Relaxed structures: I4/mmm Sr2TiO4(001) on F-43m CdS(100)

5 cells of Sr2TiO4(001) on 4 of CdS(100), with [120] along [01-1]; the film is strained by −4.5% and −4.5% in the plane and +3.3% along its normal. The learned potential PET-MAD placed the film on the substrate, for up to three pairs of terminations. DFT then relaxed up to 6 Å on each side of the interface, with the rest of the substrate held and the rest of the film rigid, and the same atoms of each slab alone.

The interface (32 Cd, 60 O, 32 S, 30 Sr and 15 Ti atoms), relaxed in r2SCAN+rVV10:
169
Lattice="0 8.2902 0 -8.2902 0 0 0 0 56" pbc="T T F"
Cd -4.143 4.137 7.613
Cd -8.288 8.282 7.613
S -6.468 4.144 7.817
S -1.817 4.143 7.814
S -5.963 8.288 7.814
S -2.323 8.289 7.817
Cd -6.217 2.069 9.304
Cd -2.072 2.071 9.307
Cd -6.217 6.216 9.307
Cd -2.072 6.214 9.304
S -4.145 2.085 10.789
S 0.001 2.061 10.79
S -4.144 6.206 10.79
S 0 6.23 10.789
Cd -4.145 0 12.239
Cd 0 0 12.239
Cd -4.145 4.145 12.239
Cd 0 4.145 12.239
S -6.218 0 13.705
S -2.072 0 13.705
S -6.218 4.145 13.705
S -2.072 4.145 13.705
Cd -6.218 2.072 15.17
Cd -2.072 2.072 15.17
Cd -6.218 6.218 15.17
Cd -2.072 6.218 15.17
S -4.145 2.072 16.636
S 0 2.072 16.636
S -4.145 6.218 16.636
S 0 6.218 16.636
Cd -4.145 0 18.101
Cd 0 0 18.101
Cd -4.145 4.145 18.101
Cd 0 4.145 18.101
S -6.218 0 19.567
S -2.072 0 19.567
S -6.218 4.145 19.567
S -2.072 4.145 19.567
Cd -6.218 2.072 21.032
Cd -2.072 2.072 21.032
Cd -6.218 6.218 21.032
Cd -2.072 6.218 21.032
S -4.145 2.072 22.498
S 0 2.072 22.498
S -4.145 6.218 22.498
S 0 6.218 22.498
Cd -4.145 0 23.963
Cd 0 0 23.963
Cd -4.145 4.145 23.963
Cd 0 4.145 23.963
S -2.062 4.141 25.448
S -6.228 4.236 25.374
S -6.209 8.253 25.36
S -2.079 8.266 25.481
Cd -6.162 2.091 26.643
Cd -6.303 6.271 26.908
Cd -1.968 2.074 26.958
Cd -2.117 6.178 26.999
S -4.17 2.576 28.241
S -8.095 1.645 28.302
S -0.009 6.086 28.471
S -4.277 6.292 28.455
Cd -4.825 0.335 28.948
Cd -7.254 3.884 28.936
O -6.771 3.886 31.037
O -5.143 0.472 31.093
Sr -7.577 1.357 31.396
O -1.817 2.199 31.42
Sr -4.346 3.02 31.356
Sr -0.948 4.713 31.445
Sr -5.95 6.317 31.403
O -3.376 5.489 31.483
O -0.205 7.202 31.499
Sr -2.654 7.978 31.467
O -5.949 2.195 33.22
Ti -1.808 2.198 33.279
Ti -3.464 5.506 33.342
O -3.488 1.368 33.358
O -0.119 3.016 33.354
O -5.139 4.662 33.367
O -7.59 5.473 33.378
O -4.311 7.196 33.382
Ti -0.145 7.166 33.356
O -6.768 8.014 33.415
O -0.997 0.535 33.507
O -2.615 3.855 33.519
O -1.807 6.34 33.531
Ti -5.131 0.558 33.6
Ti -6.77 3.824 33.619
Sr -7.731 1.315 35.38
Sr -4.169 3.063 35.379
Sr -1.04 4.701 35.364
Sr -5.947 6.342 35.364
Sr -2.578 7.978 35.362
O -5.136 0.591 35.473
O -6.755 3.798 35.479
O -3.526 5.526 35.546
O -0.093 7.145 35.549
O -1.803 2.193 35.56
O -7.609 1.363 37.895
O -4.293 3.021 37.895
O -0.977 4.679 37.895
O -5.951 6.337 37.895
O -2.635 7.995 37.895
Sr -5.121 0.535 38.016
Sr -1.805 2.193 38.016
Sr -6.779 3.851 38.016
Sr -3.463 5.509 38.016
Sr -0.147 7.168 38.016
O -0.977 0.534 39.946
Ti -7.608 1.364 39.944
O -3.466 1.362 39.945
O -5.951 2.192 39.946
Ti -4.292 3.022 39.944
O -0.15 3.021 39.945
O -2.635 3.85 39.946
O -5.124 4.678 39.945
Ti -0.976 4.68 39.944
O -7.609 5.508 39.946
Ti -5.95 6.338 39.944
O -1.808 6.337 39.945
O -4.293 7.166 39.946
O -6.782 7.995 39.945
Ti -2.634 7.996 39.944
Sr -5.121 0.535 41.872
Sr -1.805 2.193 41.872
Sr -6.779 3.852 41.872
Sr -3.463 5.51 41.872
Sr -0.147 7.168 41.872
O -7.609 1.364 41.996
O -4.293 3.022 41.996
O -0.977 4.68 41.996
O -5.951 6.338 41.996
O -2.635 7.997 41.996
O -5.125 0.533 44.389
O -1.809 2.192 44.389
O -6.784 3.849 44.389
O -3.467 5.508 44.389
O -0.151 7.165 44.389
Sr -7.608 1.365 44.508
Sr -4.292 3.023 44.508
Sr -0.976 4.681 44.508
Sr -5.95 6.339 44.508
Sr -2.634 7.997 44.508
O -0.985 0.53 46.439
O -3.467 1.36 46.438
O -5.959 2.188 46.439
O -0.151 3.018 46.438
O -2.643 3.846 46.439
O -5.125 4.676 46.438
O -7.617 5.505 46.439
O -1.809 6.334 46.438
O -4.301 7.162 46.439
O -6.783 7.992 46.438
Ti -5.123 0.534 46.45
Ti -1.807 2.192 46.45
Ti -6.781 3.85 46.45
Ti -3.465 5.508 46.45
Ti -0.148 7.167 46.45
Sr -7.608 1.366 48.333
Sr -4.292 3.024 48.333
Sr -0.976 4.682 48.333
Sr -5.95 6.34 48.333
Sr -2.634 7.998 48.333
O -5.126 0.532 48.456
O -1.81 2.19 48.456
O -6.784 3.848 48.456
O -3.468 5.506 48.456
O -0.152 7.165 48.456

The strained slab of I4/mmm Sr2TiO4(001) alone (60 O, 30 Sr and 15 Ti atoms), relaxed in r2SCAN+rVV10:
105
Lattice="0 8.2902 0 -8.2902 0 0 0 0 30.24" pbc="T T F"
O -5.119 0.537 6.609
O -1.8 2.195 6.609
O -6.776 3.854 6.61
O -3.46 5.511 6.608
O -0.143 7.172 6.61
Sr -7.603 1.369 6.729
Sr -4.286 3.029 6.729
Sr -0.972 4.689 6.729
Sr -5.943 6.344 6.729
Sr -2.628 8.001 6.728
Ti -5.115 0.539 8.614
O -0.975 0.537 8.628
O -3.46 1.366 8.623
O -5.95 2.194 8.627
Ti -1.799 2.197 8.613
O -0.143 3.025 8.627
Ti -6.774 3.855 8.613
O -2.632 3.852 8.627
O -5.115 4.68 8.626
O -7.605 5.512 8.625
Ti -3.458 5.513 8.617
O -1.801 6.34 8.624
O -4.291 7.168 8.624
Ti -0.142 7.171 8.615
O -6.776 7.999 8.627
Sr -7.603 1.368 10.557
Sr -4.287 3.026 10.556
Sr -0.969 4.684 10.557
Sr -5.946 6.343 10.556
Sr -2.63 8.002 10.559
O -5.115 0.539 10.675
O -1.802 2.196 10.676
O -6.776 3.856 10.675
O -3.459 5.513 10.675
O -0.144 7.169 10.676
O -7.603 1.368 13.072
O -4.287 3.026 13.072
O -0.971 4.684 13.072
O -5.945 6.342 13.072
O -2.629 8 13.072
Sr -5.114 0.54 13.192
Sr -1.798 2.198 13.192
Sr -6.772 3.856 13.192
Sr -3.456 5.514 13.192
Sr -0.14 7.172 13.192
O -0.97 0.538 15.122
Ti -7.601 1.368 15.12
O -3.46 1.367 15.121
O -5.944 2.196 15.122
Ti -4.285 3.026 15.12
O -0.143 3.025 15.121
O -2.628 3.854 15.122
O -5.118 4.683 15.121
Ti -0.969 4.684 15.12
O -7.603 5.512 15.122
Ti -5.943 6.343 15.12
O -1.802 6.341 15.121
O -4.286 7.17 15.122
O -6.776 7.999 15.121
Ti -2.627 8.001 15.12
Sr -5.115 0.54 17.048
Sr -1.799 2.198 17.048
Sr -6.773 3.856 17.048
Sr -3.457 5.514 17.048
Sr -0.141 7.172 17.048
O -7.603 1.369 17.172
O -4.287 3.027 17.172
O -0.971 4.685 17.172
O -5.945 6.343 17.172
O -2.629 8.001 17.172
O -5.119 0.538 19.566
O -1.803 2.196 19.566
O -6.777 3.854 19.566
O -3.461 5.512 19.566
O -0.145 7.17 19.566
Sr -7.602 1.369 19.684
Sr -4.286 3.028 19.684
Sr -0.97 4.686 19.684
Sr -5.944 6.344 19.684
Sr -2.628 8.002 19.684
Ti -5.116 0.539 21.627
O -0.978 0.535 21.616
O -3.461 1.365 21.614
O -5.952 2.193 21.616
Ti -1.8 2.197 21.627
O -0.144 3.023 21.614
Ti -6.774 3.855 21.627
O -2.636 3.851 21.616
O -5.119 4.681 21.614
O -7.61 5.509 21.616
Ti -3.458 5.513 21.627
O -1.802 6.339 21.614
O -4.294 7.167 21.616
Ti -0.142 7.171 21.627
O -6.777 7.997 21.614
Sr -7.601 1.371 23.509
Sr -4.285 3.029 23.509
Sr -0.969 4.687 23.509
Sr -5.943 6.345 23.509
Sr -2.627 8.003 23.509
O -5.119 0.537 23.632
O -1.803 2.195 23.632
O -6.777 3.853 23.632
O -3.461 5.511 23.632
O -0.145 7.169 23.632

The interface (32 Cd, 60 O, 32 S, 30 Sr and 15 Ti atoms), relaxed in r2SCAN+rVV10:
169
Lattice="0 8.2902 0 -8.2902 0 0 0 0 57.6" pbc="T T F"
S -6.318 4.136 7.055
S -2.173 8.281 7.055
Cd -2.044 1.603 8.801
Cd -6.193 2.537 8.813
Cd -6.189 5.748 8.801
Cd -2.048 6.682 8.813
S -8.282 2.068 10.216
S -4.129 2.076 10.213
S -8.274 6.221 10.213
S -4.137 6.213 10.216
Cd -4.167 0.001 11.685
Cd -4.126 4.144 11.69
Cd -0.021 4.146 11.685
Cd -8.271 8.289 11.69
S -6.218 0 13.143
S -2.072 0 13.143
S -6.218 4.145 13.143
S -2.072 4.145 13.143
Cd -6.218 2.072 14.608
Cd -2.072 2.072 14.608
Cd -6.218 6.218 14.608
Cd -2.072 6.218 14.608
S -4.145 2.072 16.074
S 0 2.072 16.074
S -4.145 6.218 16.074
S 0 6.218 16.074
Cd -4.145 0 17.539
Cd 0 0 17.539
Cd -4.145 4.145 17.539
Cd 0 4.145 17.539
S -6.218 0 19.005
S -2.072 0 19.005
S -6.218 4.145 19.005
S -2.072 4.145 19.005
Cd -6.218 2.072 20.47
Cd -2.072 2.072 20.47
Cd -6.218 6.218 20.47
Cd -2.072 6.218 20.47
S -4.145 2.072 21.936
S 0 2.072 21.936
S -4.145 6.218 21.936
S 0 6.218 21.936
Cd -4.145 0 23.401
Cd 0 0 23.401
Cd -4.145 4.145 23.401
Cd 0 4.145 23.401
S -6.218 0 24.867
S -2.072 0 24.867
S -6.218 4.145 24.867
S -2.072 4.145 24.867
Cd -6.226 2.092 26.334
Cd -2.042 2.054 26.326
Cd -6.255 6.204 26.317
Cd -2.084 6.24 26.329
S -8.277 1.759 27.828
S -4.126 2.314 27.801
S -0.024 5.902 27.773
S -4.182 6.497 27.76
Cd -3.706 4.476 29.138
Cd -4.635 0.325 29.222
Cd -0.536 3.719 29.231
Cd -7.843 7.834 29.247
S -2.076 4.484 30.891
S -6.226 8.23 30.961
O -4.488 0.741 33.53
O -1.208 2.355 33.543
O -6.195 4.054 33.485
O -7.905 7.361 33.535
Sr -7.016 1.564 33.619
Sr -3.699 3.226 33.616
Sr -0.393 4.886 33.634
O -2.907 5.744 33.554
Sr -5.384 6.541 33.617
Sr -2.051 8.188 33.666
Ti -4.537 0.737 35.531
O -5.374 2.391 35.521
Ti -1.22 2.391 35.515
O -7.856 3.228 35.536
O -2.053 4.05 35.524
Ti -6.196 4.05 35.536
O -4.54 4.872 35.543
O -7.022 5.709 35.525
Ti -2.888 5.709 35.534
Ti -7.858 7.366 35.542
O -6.197 8.196 35.507
O -0.394 0.732 35.577
O -2.881 1.567 35.566
O -1.225 6.533 35.566
O -3.713 7.369 35.576
Sr -7.031 1.565 37.469
Sr -3.703 3.219 37.469
Sr -0.402 4.873 37.47
Sr -5.367 6.538 37.47
Sr -2.054 8.2 37.475
O -4.557 0.742 37.597
O -1.22 2.404 37.607
O -6.199 4.049 37.583
O -2.886 5.698 37.606
O -7.84 7.359 37.597
O -7.029 1.562 39.978
O -3.713 3.22 39.978
O -0.397 4.878 39.978
O -5.371 6.536 39.978
O -2.055 8.194 39.978
Sr -4.54 0.734 40.099
Sr -1.224 2.393 40.099
Sr -6.198 4.051 40.099
Sr -2.882 5.709 40.099
Sr -7.856 7.367 40.099
O -0.396 0.733 42.029
Ti -7.027 1.563 42.027
O -2.885 1.562 42.028
O -5.37 2.391 42.029
O -7.859 3.22 42.028
Ti -3.711 3.221 42.027
O -2.054 4.049 42.029
O -4.543 4.878 42.028
Ti -0.395 4.879 42.027
O -7.028 5.707 42.029
Ti -5.369 6.537 42.027
O -1.227 6.536 42.028
O -3.712 7.365 42.029
O -6.201 8.194 42.028
Ti -2.053 8.195 42.027
Sr -4.54 0.735 43.955
Sr -1.224 2.393 43.955
Sr -6.199 4.051 43.955
Sr -2.882 5.709 43.955
Sr -7.857 7.367 43.955
O -7.028 1.563 44.079
O -3.712 3.221 44.079
O -0.396 4.88 44.079
O -5.37 6.537 44.079
O -2.054 8.196 44.079
O -4.545 0.733 46.472
O -1.229 2.391 46.472
O -6.203 4.049 46.472
O -2.887 5.707 46.472
O -7.861 7.365 46.472
Sr -7.028 1.564 46.591
Sr -3.712 3.222 46.591
Sr -0.396 4.88 46.591
Sr -5.37 6.538 46.591
Sr -2.054 8.196 46.591
Ti -4.542 0.734 48.533
O -0.404 0.73 48.522
O -2.886 1.559 48.521
O -5.378 2.388 48.522
Ti -1.226 2.392 48.533
O -7.86 3.217 48.521
Ti -6.2 4.05 48.533
O -2.062 4.046 48.522
O -4.544 4.875 48.521
O -7.036 5.704 48.522
Ti -2.884 5.708 48.533
O -1.228 6.534 48.521
Ti -7.858 7.366 48.533
O -3.72 7.362 48.522
O -6.202 8.191 48.521
Sr -7.027 1.565 50.416
Sr -3.711 3.223 50.416
Sr -0.395 4.881 50.416
Sr -5.369 6.539 50.416
Sr -2.053 8.197 50.416
O -4.545 0.732 50.538
O -1.229 2.389 50.538
O -6.203 4.048 50.538
O -2.887 5.706 50.538
O -7.861 7.364 50.538
